Relaxed structures from a DFT study of Ge on Si's site next to interstitial H in Si (Fd-3m)

They can include metastable forms, forms that only their symmetry keeps from distorting, and reference structures, such as a clean host or a free molecule. Many lattices were held, and may come from another functional. Learned potentials proposed many of the starting structures, and made any amorphous part.

A supercell with the defect (1 Ge, 1 H and 63 Si atoms, charge -1), relaxed in r2SCAN:
65
Lattice="10.8884 0 0 0 0 10.8885 0 -10.8885 0" pbc="T T T"
Si 0.669 -10.211 0.686
Si 6.121 -10.232 0.705
Si 3.396 -7.482 0.678
Si 8.843 -7.497 0.686
Si 0.685 -4.77 0.677
Si 6.127 -4.772 0.652
Si 3.393 -2.038 0.652
Si 8.824 -2.045 0.704
Si 4.766 -8.839 2.027
Si 2.031 -6.135 2.042
Si 7.489 -6.119 2.039
Si 4.723 -3.443 1.967
Si 10.216 -3.4 2.026
Si 2.047 -0.677 2.039
Si 10.188 -8.866 2.058
Ge 7.357 -0.811 2.171
Si 3.394 -10.179 3.401
Si 8.823 -10.231 3.408
Si 0.667 -7.5 3.403
Si 6.127 -7.489 3.401
Si 3.397 -4.769 3.381
Si 8.876 -4.772 3.4
Si 0.676 -2.039 3.401
Si 5.875 -2.292 3.652
H 4.94 -3.23 4.588
Si 4.778 -6.108 4.75
Si 2.058 -3.388 4.749
Si 2.038 -8.834 4.763
Si 7.5 -8.84 4.763
Si 10.221 -6.129 4.762
Si 7.559 -3.444 4.804
Si 10.215 -0.666 4.763
Si 4.723 -0.608 4.804
Si 0.684 -10.205 6.132
Si 6.126 -10.18 6.134
Si 3.414 -7.474 6.113
Si 8.85 -7.483 6.132
Si 0.691 -4.752 6.113
Si 6.147 -4.772 6.133
Si 3.395 -2.019 6.132
Si 8.874 -2.04 6.134
Si 4.763 -8.835 7.49
Si 10.207 -8.848 7.49
Si 2.05 -6.116 7.476
Si 7.487 -6.137 7.499
Si 4.777 -3.389 7.469
Si 10.22 -3.403 7.489
Si 2.03 -0.68 7.498
Si 7.488 -0.678 7.481
Si 3.394 -10.204 8.845
Si 0.684 -7.483 8.844
Si 3.414 -4.753 8.836
Si 8.851 -4.772 8.845
Si 8.842 -10.213 8.859
Si 6.126 -7.502 8.861
Si 0.664 -2.04 8.861
Si 6.126 -2.04 8.851
Si 7.473 -8.866 10.229
Si 2.038 -8.847 10.21
Si 4.766 -6.129 10.195
Si 10.208 -6.128 10.21
Si 2.037 -3.401 10.195
Si 7.501 -3.401 10.2
Si 4.765 -0.665 10.2
Si 10.189 -0.694 10.228

A supercell with the defect (1 Ge, 1 H and 63 Si atoms, charge -1), relaxed in HSE06:
65
Lattice="10.8884 0 0 0 0 10.8885 0 -10.8885 0" pbc="T T T"
Si 0.669 -10.211 0.685
Si 6.123 -10.232 0.705
Si 3.395 -7.48 0.677
Si 8.844 -7.497 0.685
Si 0.686 -4.771 0.677
Si 6.129 -4.772 0.652
Si 3.394 -2.037 0.652
Si 8.824 -2.044 0.704
Si 4.766 -8.838 2.025
Si 2.034 -6.132 2.043
Si 7.489 -6.12 2.038
Si 4.724 -3.442 1.968
Si 10.217 -3.401 2.025
Si 2.046 -0.677 2.039
Si 10.19 -8.865 2.056
Ge 7.351 -0.816 2.177
Si 3.394 -10.18 3.399
Si 8.823 -10.232 3.405
Si 0.668 -7.498 3.401
Si 6.127 -7.49 3.401
Si 3.4 -4.766 3.384
Si 8.876 -4.773 3.399
Si 0.676 -2.04 3.401
Si 5.863 -2.304 3.665
H 4.916 -3.247 4.611
Si 4.779 -6.108 4.749
Si 2.058 -3.387 4.749
Si 2.038 -8.834 4.762
Si 7.502 -8.839 4.761
Si 10.221 -6.129 4.762
Si 7.559 -3.443 4.804
Si 10.216 -0.664 4.762
Si 4.723 -0.608 4.803
Si 0.684 -10.204 6.132
Si 6.127 -10.18 6.134
Si 3.414 -7.474 6.112
Si 8.85 -7.482 6.132
Si 0.691 -4.752 6.112
Si 6.145 -4.769 6.13
Si 3.397 -2.021 6.13
Si 8.875 -2.039 6.134
Si 4.764 -8.833 7.489
Si 10.207 -8.848 7.489
Si 2.051 -6.115 7.475
Si 7.486 -6.135 7.497
Si 4.778 -3.388 7.468
Si 10.222 -3.402 7.489
Si 2.032 -0.68 7.497
Si 7.488 -0.678 7.481
Si 3.395 -10.203 8.843
Si 0.684 -7.483 8.843
Si 3.414 -4.752 8.835
Si 8.852 -4.771 8.843
Si 8.842 -10.213 8.858
Si 6.127 -7.5 8.861
Si 0.666 -2.039 8.861
Si 6.126 -2.041 8.852
Si 7.473 -8.866 10.228
Si 2.039 -8.846 10.209
Si 4.766 -6.129 10.194
Si 10.209 -6.128 10.209
Si 2.038 -3.401 10.194
Si 7.503 -3.401 10.199
Si 4.766 -0.663 10.2
Si 10.189 -0.693 10.227

A supercell with the defect (1 Ge, 1 H and 63 Si atoms, charge -1), relaxed in PBEsol:
65
Lattice="10.8884 0 0 0 0 10.8885 0 -10.8885 0" pbc="T T T"
Si 6.131 -4.773 0.649
Si 3.393 -2.035 0.649
Si 0.668 -10.21 0.685
Si 6.123 -10.237 0.71
Si 3.395 -7.479 0.676
Si 8.844 -7.498 0.685
Si 0.688 -4.771 0.676
Si 8.818 -2.044 0.71
Si 4.767 -8.837 2.023
Si 2.034 -6.132 2.044
Si 7.49 -6.119 2.038
Si 4.724 -3.441 1.962
Si 10.218 -3.4 2.023
Si 2.046 -0.676 2.038
Si 10.186 -8.869 2.058
Ge 7.34 -0.827 2.188
Si 3.393 -10.176 3.397
Si 8.818 -10.237 3.404
Si 0.666 -7.5 3.402
Si 6.127 -7.49 3.401
Si 3.403 -4.763 3.383
Si 8.879 -4.773 3.397
Si 0.675 -2.039 3.401
Si 5.868 -2.298 3.66
H 4.903 -3.264 4.624
Si 4.781 -6.105 4.747
Si 2.061 -3.385 4.747
Si 2.038 -8.833 4.763
Si 7.503 -8.839 4.761
Si 10.221 -6.129 4.763
Si 7.565 -3.444 4.804
Si 10.216 -0.663 4.761
Si 4.722 -0.603 4.804
Si 0.685 -10.203 6.133
Si 6.128 -10.178 6.134
Si 3.416 -7.472 6.11
Si 8.851 -7.481 6.133
Si 0.693 -4.751 6.11
Si 6.145 -4.767 6.128
Si 3.399 -2.021 6.128
Si 8.877 -2.037 6.135
Si 4.764 -8.832 7.488
Si 10.207 -8.848 7.49
Si 2.052 -6.114 7.474
Si 7.486 -6.134 7.497
Si 4.78 -3.386 7.466
Si 10.223 -3.402 7.488
Si 2.031 -0.68 7.497
Si 7.488 -0.678 7.481
Si 3.394 -10.201 8.842
Si 0.685 -7.482 8.842
Si 3.416 -4.751 8.833
Si 8.854 -4.772 8.842
Si 8.842 -10.213 8.859
Si 6.128 -7.503 8.863
Si 0.664 -2.039 8.863
Si 6.126 -2.041 8.853
Si 7.473 -8.87 10.232
Si 2.038 -8.846 10.21
Si 4.766 -6.128 10.193
Si 10.209 -6.128 10.209
Si 2.039 -3.401 10.193
Si 7.505 -3.401 10.198
Si 4.766 -0.661 10.198
Si 10.185 -0.695 10.231

A supercell with the defect (1 Ge, 1 H and 63 Si atoms, charge -1), relaxed in RPBE:
65
Lattice="10.8884 0 0 0 0 10.8885 0 -10.8885 0" pbc="T T T"
Si 6.131 -4.772 0.649
Si 3.394 -2.035 0.649
Si 0.669 -10.21 0.685
Si 6.122 -10.232 0.706
Si 3.395 -7.479 0.676
Si 8.844 -7.497 0.685
Si 0.688 -4.771 0.676
Si 8.823 -2.045 0.705
Si 4.766 -8.836 2.023
Si 2.033 -6.133 2.044
Si 7.489 -6.119 2.038
Si 4.723 -3.443 1.962
Si 10.219 -3.401 2.023
Si 2.047 -0.677 2.038
Si 10.187 -8.867 2.057
Ge 7.34 -0.828 2.188
Si 3.394 -10.176 3.397
Si 8.822 -10.233 3.406
Si 0.667 -7.499 3.401
Si 6.127 -7.49 3.4
Si 3.4 -4.766 3.383
Si 8.879 -4.773 3.397
Si 0.676 -2.039 3.4
Si 5.862 -2.305 3.666
H 4.91 -3.256 4.617
Si 4.779 -6.107 4.748
Si 2.058 -3.387 4.748
Si 2.038 -8.834 4.763
Si 7.503 -8.838 4.761
Si 10.221 -6.129 4.763
Si 7.564 -3.445 4.805
Si 10.217 -0.663 4.761
Si 4.721 -0.603 4.805
Si 0.685 -10.204 6.133
Si 6.129 -10.178 6.133
Si 3.415 -7.473 6.111
Si 8.851 -7.481 6.133
Si 0.692 -4.752 6.111
Si 6.146 -4.77 6.131
Si 3.397 -2.021 6.13
Si 8.877 -2.037 6.134
Si 4.764 -8.833 7.488
Si 10.207 -8.848 7.49
Si 2.051 -6.115 7.475
Si 7.486 -6.136 7.498
Si 4.779 -3.388 7.468
Si 10.222 -3.403 7.489
Si 2.03 -0.681 7.498
Si 7.488 -0.678 7.481
Si 3.394 -10.202 8.842
Si 0.685 -7.482 8.842
Si 3.415 -4.751 8.834
Si 8.853 -4.772 8.842
Si 8.843 -10.212 8.859
Si 6.127 -7.502 8.862
Si 0.665 -2.039 8.862
Si 6.126 -2.04 8.851
Si 7.473 -8.868 10.23
Si 2.038 -8.846 10.209
Si 4.766 -6.128 10.194
Si 10.209 -6.128 10.209
Si 2.039 -3.401 10.194
Si 7.505 -3.4 10.197
Si 4.766 -0.661 10.198
Si 10.188 -0.694 10.229
